Relaxed structures: P4/nmm PbClF(001) on C2/m Al2O3(100)

2 cells of PbClF(001) on 2 of Al2O3(100), with [1-10] along [001]; the film is strained by +0.4% and −3.0% in the plane and +1.9% along its normal. The learned potential PET-MAD placed the film on the substrate, for up to three pairs of terminations. DFT then relaxed up to 6 Å on each side of the interface, with the rest of the substrate held and the rest of the film rigid, and the same atoms of each slab alone.

The interface (32 Al, 12 Cl, 12 F, 48 O and 12 Pb atoms), relaxed in r2SCAN+rVV10:
116
Lattice="0 5.6097 0 -5.8057 0 0 0 0 57.6" pbc="T T F"
O -4.354 1.139 7.036
O -1.451 1.139 7.036
O -4.355 4.311 7.061
O -1.452 4.311 7.061
Al -2.902 5.534 7.294
Al 0 5.534 7.294
Al -4.354 2.719 7.874
Al -1.451 2.719 7.874
O -5.805 2.703 8.889
O -2.902 2.703 8.889
O -5.805 5.559 9.113
O -2.902 5.559 9.113
Al -4.354 5.522 10.08
Al -1.451 5.522 10.08
Al -5.805 2.798 10.771
Al -2.902 2.798 10.771
O -4.354 3.965 10.864
O -1.451 3.965 10.864
O -4.353 1.454 10.969
O -1.451 1.454 10.969
O -2.903 2.636 12.717
O 0 2.636 12.717
O -2.903 0.106 12.845
O 0 0.106 12.845
Al -4.354 1.284 12.887
Al -1.451 1.284 12.887
Al -2.903 4.162 13.655
Al 0 4.162 13.655
O -4.354 4.113 14.637
O -1.451 4.113 14.637
O -4.354 1.406 14.746
O -1.451 1.406 14.746
Al -2.903 1.357 15.727
Al 0 1.357 15.727
Al -4.354 4.235 16.495
Al -1.451 4.235 16.495
O -2.903 5.413 16.537
O 0 5.413 16.537
O -2.903 2.883 16.665
O 0 2.883 16.665
O -4.354 4.061 18.419
O -1.451 4.061 18.419
O -4.354 1.531 18.547
O -1.451 1.531 18.547
Al -2.903 2.709 18.589
Al 0 2.709 18.589
Al -4.354 5.587 19.357
Al -1.451 5.587 19.357
O -2.903 5.538 20.338
O 0 5.538 20.338
O -2.903 2.831 20.447
O 0 2.831 20.447
Al -4.354 2.782 21.429
Al -1.451 2.782 21.429
Al -2.903 0.05 22.197
Al 0 0.05 22.197
O -4.354 1.228 22.239
O -1.451 1.228 22.239
O -4.354 4.308 22.367
O -1.451 4.308 22.367
O -2.9 5.485 24.122
O -0.003 5.486 24.122
O -2.899 2.974 24.235
O -0.003 2.973 24.235
Al -4.354 4.139 24.309
Al -1.451 4.143 24.312
Al -2.892 1.416 25.017
Al -0.009 1.416 25.017
O -4.354 1.38 25.966
O -1.451 1.381 26.004
O -4.353 4.237 26.185
O -1.45 4.239 26.196
Al -5.8 4.22 27.199
Al -2.906 4.22 27.199
Al -4.353 1.406 27.766
Al -1.45 1.406 27.852
O -5.794 0.182 28.044
O -2.912 0.183 28.044
O -5.794 2.636 28.019
O -2.912 2.636 28.019
Cl -1.45 1.422 30.648
Cl -4.353 4.215 30.723
Pb -1.452 4.223 31.697
Pb -4.355 1.417 31.757
F -2.891 0.021 33.227
F -0.01 0.021 33.228
F -2.891 2.811 33.227
F -0.01 2.811 33.227
Pb -1.451 1.416 34.741
Pb -4.354 4.221 34.713
Cl -4.353 1.416 35.801
Cl -1.45 4.221 35.801
Cl -1.451 1.416 37.966
Cl -4.354 4.221 37.966
Pb -4.356 1.415 39.043
Pb -1.454 4.22 39.043
F 0 0.011 40.548
F -2.903 2.816 40.548
F -2.905 0.011 40.551
F -0.003 2.816 40.551
Pb -1.45 1.418 42.055
Pb -4.353 4.222 42.055
Cl -4.353 1.416 43.133
Cl -1.45 4.221 43.133
Cl -1.451 1.416 45.298
Cl -4.354 4.221 45.298
Pb -4.355 1.416 46.397
Pb -1.453 4.221 46.397
F -5.804 0.014 47.899
F -2.9 0.015 47.909
F -5.802 2.82 47.909
F -2.901 2.819 47.899
Pb -1.454 1.416 49.423
Pb -4.357 4.221 49.423
Cl -4.347 1.412 50.551
Cl -1.444 4.217 50.551

The strained slab of P4/nmm PbClF(001) alone (12 Cl, 12 F and 12 Pb atoms), relaxed in r2SCAN+rVV10:
36
Lattice="0 5.6097 0 -5.8057 0 0 0 0 33.6" pbc="T T F"
Cl -1.447 1.417 6.844
Cl -4.35 4.222 6.844
Pb -4.355 1.416 7.959
Pb -1.452 4.221 7.958
F -5.805 0.013 9.459
F -2.902 0.013 9.459
F -5.805 2.818 9.459
F -2.902 2.818 9.459
Pb -1.451 1.416 10.962
Pb -4.354 4.22 10.962
Cl -4.354 1.415 12.046
Cl -1.451 4.22 12.046
Cl -1.451 1.415 14.212
Cl -4.354 4.22 14.212
Pb -4.357 1.414 15.289
Pb -1.454 4.219 15.289
F -2.906 0.01 16.797
F -0.001 0.01 16.794
F -2.904 2.815 16.794
F -0.003 2.815 16.797
Pb -1.45 1.417 18.301
Pb -4.353 4.222 18.301
Cl -4.354 1.415 19.379
Cl -1.451 4.22 19.379
Cl -1.451 1.415 21.544
Cl -4.354 4.22 21.544
Pb -4.356 1.415 22.643
Pb -1.453 4.22 22.643
F -5.804 0.014 24.145
F -2.901 2.819 24.145
F -2.9 0.014 24.155
F -5.803 2.819 24.155
Pb -1.455 1.415 25.668
Pb -4.358 4.22 25.668
Cl -4.348 1.411 26.797
Cl -1.445 4.216 26.797
